Relaxed structures from a DFT study of CHCHC adsorbed on Si-terminated C54-TiSi2(111)

They can include metastable forms and reference structures, such as a clean host or a free molecule. Learned potentials proposed many of the starting structures, and made any amorphous part.

A slab (C3H2Si48Ti24), relaxed in rev-vdW-DF2 with the first 30 atoms held:
77
Lattice="11.8869 0 0 -3.2621 11.4608 0 0 0 22.5" pbc="T T F"
Si 0.07 2.651 6
Si 6.014 2.651 6
Si 2.945 6.471 6
Si 8.889 6.471 6
Si -0.123 10.292 6
Si 5.82 10.292 6
Si 3.042 1.896 6.934
Si 8.986 1.896 6.934
Si -0.026 5.716 6.934
Si 5.917 5.716 6.934
Si 2.849 9.536 6.934
Si 8.792 9.536 6.934
Ti 5.072 0.384 7.256
Ti 11.016 0.384 7.256
Ti 2.004 4.204 7.256
Ti 7.947 4.204 7.256
Ti -1.065 8.024 7.256
Ti 4.879 8.024 7.256
Ti -0.968 3.448 8.19
Ti 4.975 3.448 8.19
Ti 1.907 7.269 8.19
Ti 7.85 7.269 8.19
Ti -1.162 11.089 8.19
Ti 4.782 11.089 8.19
Si 1.062 1.936 8.512
Si 7.005 1.936 8.512
Si 3.937 5.757 8.512
Si 9.88 5.757 8.512
Si 0.868 9.577 8.512
Si 6.812 9.577 8.512
Si 4.013 1.215 9.45
Si 9.944 1.214 9.449
Si 0.941 5.027 9.441
Si -2.148 8.85 9.444
Si 6.88 5.025 9.465
Si 3.807 8.837 9.457
Si 8.879 3.456 9.738
Si -0.148 7.285 9.713
Si 5.799 7.261 9.725
Si 2.726 11.075 9.728
Si 8.659 11.098 9.697
Si 2.912 3.455 9.764
Si 5.897 2.702 10.543
Si 2.834 6.515 10.541
Si -0.232 10.324 10.529
Si 5.668 10.345 10.541
Si -0.036 2.705 10.632
Si 8.774 6.563 10.626
Ti 2.023 1.161 11.105
Ti 7.935 1.187 11.127
Ti -1.058 5.031 11.063
Ti 1.807 8.825 11.112
Ti 7.698 8.837 11.051
Ti 4.887 5.004 11.162
Ti 4.94 0.434 11.893
Ti 10.874 0.38 11.885
Ti 7.873 4.222 11.937
Ti 4.779 8.043 11.904
Ti -1.226 8.051 11.888
Ti 1.736 4.204 11.998
Si 0.767 6.619 12.199
Si 6.854 6.56 12.236
Si -2.31 10.314 12.166
Si 3.644 10.366 12.247
Si 9.839 2.641 12.252
Si 3.801 2.732 12.268
Si 6.142 2.614 12.906
Si 3.066 6.409 12.902
Si 0.016 10.22 12.89
Si 5.984 10.193 12.899
Si 0.467 1.999 13.046
Si 9.228 6.171 13.026
C 10.004 4.338 13.093
C -0.628 4.516 13.774
C 0.497 3.64 13.864
H -0.522 5.435 14.375
H 1.216 3.851 14.665

A slab (C3H2Si48Ti24), relaxed in rev-vdW-DF2 with the first 30 atoms held:
77
Lattice="11.8869 0 0 -3.2621 11.4608 0 0 0 22.5" pbc="T T F"
Si 0.07 2.651 6
Si 6.014 2.651 6
Si 2.945 6.471 6
Si 8.889 6.471 6
Si -0.123 10.292 6
Si 5.82 10.292 6
Si 3.042 1.896 6.934
Si 8.986 1.896 6.934
Si -0.026 5.716 6.934
Si 5.917 5.716 6.934
Si 2.849 9.536 6.934
Si 8.792 9.536 6.934
Ti 5.072 0.384 7.256
Ti 11.016 0.384 7.256
Ti 2.004 4.204 7.256
Ti 7.947 4.204 7.256
Ti -1.065 8.024 7.256
Ti 4.879 8.024 7.256
Ti -0.968 3.448 8.19
Ti 4.975 3.448 8.19
Ti 1.907 7.269 8.19
Ti 7.85 7.269 8.19
Ti -1.162 11.089 8.19
Ti 4.782 11.089 8.19
Si 1.062 1.936 8.512
Si 7.005 1.936 8.512
Si 3.937 5.757 8.512
Si 9.88 5.757 8.512
Si 0.868 9.577 8.512
Si 6.812 9.577 8.512
Si 3.999 1.207 9.445
Si 3.793 8.842 9.447
Si 9.928 1.208 9.456
Si 0.918 5.019 9.461
Si 6.866 5.035 9.455
Si -2.137 8.848 9.464
Si 2.914 3.442 9.708
Si 8.855 3.454 9.721
Si -0.142 7.268 9.733
Si 5.794 7.271 9.731
Si 2.723 11.086 9.714
Si 8.656 11.088 9.722
Si 5.886 2.707 10.541
Si 2.826 6.521 10.532
Si 8.771 6.512 10.54
Si -0.224 10.346 10.547
Si -0.07 2.671 10.623
Si 5.712 10.333 10.551
Ti 7.905 1.147 11.078
Ti 2.016 1.179 11.094
Ti -1.085 4.979 11.147
Ti 4.867 5.005 11.123
Ti 1.797 8.815 11.115
Ti 7.742 8.809 11.125
Ti 4.922 0.452 11.879
Ti 1.915 4.292 11.867
Ti 7.798 4.264 11.88
Ti -1.182 8.071 11.901
Ti 4.75 8.11 11.892
Ti 10.943 0.433 11.968
Si -2.243 10.376 12.182
Si 3.607 10.404 12.238
Si 3.827 2.742 12.25
Si 0.748 6.551 12.264
Si 6.688 6.571 12.263
Si 9.638 2.666 12.389
Si 6.172 2.582 12.895
Si 9.029 6.414 12.897
Si 3.098 6.454 12.891
Si 0.068 10.196 12.911
Si 5.862 10.25 12.935
Si 0.378 2.863 13.043
C 10.793 1.918 13.635
C 7.093 10.93 14.125
C 10.98 0.705 14.347
H 7.569 10.092 14.653
H -0.032 0.663 15.011
